Relaxed structures: Y2Ni3

Films of Y2Ni3 were cut with (010) or (110) faces. Each has the bulk's composition, and bare surfaces. The in-plane lattice was held at the bulk's, and all atoms relaxed.

The (110) surface of Y2Ni3 (Cmce), 8.8 Å film, relaxed in r2SCAN:
20
Lattice="7.5073 0 0 0 5.1979 0 0 0 20.9723" pbc="T T F"
Y 4.537 3.606 6.454
Ni 5.416 1.109 6.83
Ni 0.02 2.352 7.442
Y 2.82 1.046 7.76
Ni 1.973 3.641 7.896
Y 6.961 4.923 8.524
Ni 5.639 2.406 8.764
Ni 3.755 3.626 9.413
Ni 1.914 4.99 10.09
Y 0.747 2.424 10.199
Y 4.501 0.973 10.774
Ni 5.668 3.605 10.882
Ni 0.001 4.969 11.559
Ni 1.885 0.991 12.208
Y 3.207 3.672 12.449
Ni 5.727 4.954 13.076
Y 6.574 2.351 13.213
Ni 3.774 1.045 13.53
Ni 1.662 2.288 14.142
Y 0.783 4.989 14.518

The (110) surface of Y2Ni3 (Cmce), 8.8 Å film, relaxed in PBEsol:
20
Lattice="7.4366 0 0 0 5.1642 0 0 0 20.9723" pbc="T T F"
Y 4.494 3.589 6.526
Ni 5.354 1.077 6.858
Ni 0.026 2.327 7.449
Y 2.789 1.054 7.796
Ni 1.947 3.634 7.905
Y 6.89 4.886 8.555
Ni 5.594 2.37 8.789
Ni 3.728 3.608 9.417
Ni 1.901 4.965 10.085
Y 0.742 2.412 10.194
Y 4.46 0.964 10.778
Ni 5.619 3.575 10.887
Ni 0.009 4.931 11.555
Ni 1.876 1.005 12.183
Y 3.171 3.653 12.417
Ni 5.666 4.906 13.067
Y 6.507 2.321 13.176
Ni 3.744 1.048 13.524
Ni 1.636 2.298 14.114
Y 0.776 4.95 14.447

The (110) surface of Y2Ni3 (Cmce), 8.8 Å film, relaxed in r2SCAN+rVV10:
20
Lattice="7.4816 0 0 0 5.1776 0 0 0 20.9723" pbc="T T F"
Y 4.527 3.595 6.45
Ni 5.403 1.107 6.834
Ni 0.019 2.347 7.442
Y 2.812 1.047 7.766
Ni 1.963 3.633 7.899
Y 6.933 4.906 8.534
Ni 5.619 2.394 8.77
Ni 3.741 3.612 9.414
Ni 1.906 4.973 10.089
Y 0.743 2.416 10.201
Y 4.484 0.968 10.771
Ni 5.647 3.589 10.883
Ni 0 4.949 11.559
Ni 1.878 0.99 12.202
Y 3.192 3.656 12.439
Ni 5.704 4.929 13.073
Y 6.553 2.338 13.207
Ni 3.76 1.037 13.53
Ni 1.663 2.278 14.138
Y 0.787 4.966 14.522
